Relaxed point defects in Ta2HfC3 (C2/m)

Each is one defect in a periodic cell, named by the atoms that it adds and removes. Nearby atoms may have rearranged, and its site needn't be the most stable one. Unless it was free, the lattice is the bulk crystal's, which may come from another functional.

One interstitial H atom (C24HHf8Ta16), relaxed in r2SCAN with the lattice free:
49
Lattice="-4.6329 -4.7962 5.2287 -9.2658 0 10.4574 -1.8277 9.5924 -10.4347" pbc="T T T"
Ta -2.728 7.973 -7.831
C -1.819 6.373 -6.532
C -4.601 8.019 -6.542
Hf -3.73 6.469 -5.217
Hf -6.464 8.005 -5.191
H -2.69 4.795 -4.916
C -5.544 6.379 -3.878
C -2.754 4.795 -3.791
Ta -1.822 3.149 -2.587
Ta -4.673 4.795 -2.56
Ta -7.361 6.414 -2.602
C -0.89 1.578 -1.328
C -3.675 3.216 -1.33
C -6.487 4.795 -1.318
C -9.234 6.368 -1.313
Hf -2.747 1.611 0.016
Hf -5.527 3.197 0.018
Ta -8.278 4.795 -0.006
Hf -11.097 6.382 0.038
C -4.621 1.576 1.335
C -7.392 3.214 1.342
C -1.815 -0.001 1.357
C -10.142 4.795 1.371
Ta -3.713 -0.001 2.638
Ta -6.455 1.646 2.641
Ta -9.239 3.185 2.626
Ta -12.041 4.795 2.649
C -5.56 -0.001 3.873
C -8.308 1.579 3.899
C -11.085 3.218 3.926
C -13.875 4.795 3.916
Ta -7.366 -0.001 5.206
Hf -10.16 1.597 5.246
Hf -12.995 3.121 5.241
C -6.485 -1.582 6.569
C -9.219 -0.001 6.589
C -12.025 1.58 6.571
C -14.81 3.212 6.579
Ta -8.321 -1.606 7.833
Ta -11.159 -0.001 7.871
Ta -13.872 1.609 7.855
C -10.155 -1.58 9.129
C -12.929 -0.001 9.124
Ta -14.646 -0.001 10.369
Ta -9.248 -0.001 10.423
Hf -12.013 -1.612 10.473
C -11.118 -3.216 11.797
C -13.887 -1.578 11.792
Ta -12.954 -3.192 13.061
